Relaxed structures: InAs0.3125Sb0.6875/In0.75Al0.25Sb on In0.75Al0.25Sb(001)

Each layer is strained to the substrate's lattice, and an alloy is one quasirandom cell.

Bulk InAs0.3125Sb0.6875, strained in its (001) plane (5 As, 16 In and 11 Sb atoms), relaxed in r2SCAN+rVV10:
32
Lattice="9.1019 0 0 0 9.1019 0 0 0 12.6662" pbc="T T T"
In 4.547 4.548 0.846
In 0.003 4.562 0.817
In 4.436 0.002 0.906
In 0.111 9.089 0.882
Sb 2.259 4.562 2.464
Sb 6.843 4.568 2.46
As 2.257 9.081 2.465
Sb 6.84 9.087 2.45
In 2.186 2.179 3.968
In 2.266 6.911 4.04
In 6.932 2.283 4.071
In 6.832 6.821 4.14
Sb 4.525 2.276 5.541
As 0.031 6.828 5.541
As 4.517 6.821 5.529
As 0.042 2.277 5.552
In 0.098 4.562 7.021
In 4.548 9.001 7.038
In 0.01 9.097 6.965
In 4.447 4.646 7.09
As 2.257 4.571 8.61
Sb 6.838 4.569 8.624
Sb 2.261 9.09 8.636
Sb 6.846 9.087 8.627
In 2.276 2.38 10.151
In 2.261 6.728 10.175
In 6.823 2.267 10.264
In 6.836 6.838 10.292
Sb 0.036 2.27 11.869
Sb 4.512 2.271 11.874
Sb 0.038 6.833 11.874
Sb 4.511 6.831 11.879

A superlattice of the two layers (5 Al, 9 As, 43 In and 39 Sb atoms), relaxed in r2SCAN:
96
Lattice="9.1019 0 0 0 9.1019 0 0 0 38.2839" pbc="T T T"
In 0.01 4.586 0.786
In 4.542 4.553 0.842
In 0.093 9.065 0.869
In 4.451 9.095 0.95
Sb 6.851 4.576 2.446
Sb 2.251 4.567 2.457
As 2.241 9.073 2.464
Sb 6.853 9.078 2.478
In 2.178 2.18 3.965
In 6.944 2.293 4.071
In 2.259 6.906 4.051
In 6.836 6.811 4.155
Sb 4.527 2.277 5.535
As 4.515 6.818 5.54
As 0.044 2.28 5.566
As 0.03 6.824 5.562
In 0.095 4.56 7.045
In 4.545 9.003 7.043
In 0.011 9.097 6.984
In 4.447 4.641 7.101
As 2.259 4.568 8.629
Sb 6.841 9.087 8.642
Sb 6.835 4.566 8.65
Sb 2.264 9.091 8.653
In 2.275 2.381 10.174
In 2.263 6.726 10.195
In 6.823 2.261 10.29
In 6.836 6.841 10.316
Sb 0.038 2.26 11.899
Sb 4.508 2.27 11.898
Sb 0.041 6.838 11.901
Sb 4.509 6.826 11.904
In 4.549 4.544 13.542
In 0 4.561 13.504
In 4.422 -0.001 13.594
In 0.121 9.086 13.599
Sb 6.823 9.083 15.134
Sb 2.254 4.556 15.155
Sb 6.846 4.562 15.158
As 2.271 9.078 15.193
In 2.198 2.19 16.69
In 6.917 2.267 16.764
In 6.817 6.826 16.827
In 2.278 6.887 16.758
As 0.027 2.252 18.245
As 0.014 6.848 18.223
Sb 4.535 2.351 18.29
As 4.531 6.753 18.27
In 0.028 4.566 19.66
Al 4.527 4.679 19.677
In 4.546 8.998 19.736
In 0.007 9.088 19.699
Sb 6.734 4.584 21.207
Sb 2.373 4.594 21.268
Sb 6.828 9.081 21.344
Sb 2.277 9.071 21.367
In 2.339 2.305 22.924
In 6.767 2.315 22.903
In 2.312 6.806 23.024
In 6.795 6.794 22.963
Sb 9.097 2.294 24.484
Sb 9.08 6.815 24.587
Sb 4.56 2.283 24.674
Sb 4.581 6.825 24.726
Al 4.573 0.022 26.171
In 9.078 0.036 26.178
Al 4.573 4.534 26.17
In 9.08 4.52 26.185
Sb 2.374 0.007 27.703
Sb 2.368 4.545 27.68
Sb 6.724 0.093 27.784
Sb 6.733 4.461 27.763
Al 6.774 2.291 29.345
In 2.333 6.81 29.345
In 6.777 6.815 29.338
In 2.327 2.292 29.355
Sb 9.011 2.284 30.837
Sb 0 6.822 30.918
Sb 4.645 2.365 30.986
Sb 4.56 6.736 31.072
In 9.084 0.025 32.528
In 4.568 0.025 32.573
Al 4.582 4.526 32.593
In 9.074 4.529 32.555
Sb 2.356 4.521 34.099
Sb 2.265 0.026 34.172
Sb 6.836 0.007 34.215
Sb 6.747 4.541 34.189
In 2.286 2.293 35.831
In 2.304 6.806 35.763
In 6.816 2.267 35.878
In 6.8 6.832 35.85
Sb 0.031 6.839 37.418
Sb 4.53 2.246 37.526
Sb 0.02 2.263 37.498
Sb 4.52 6.852 37.504
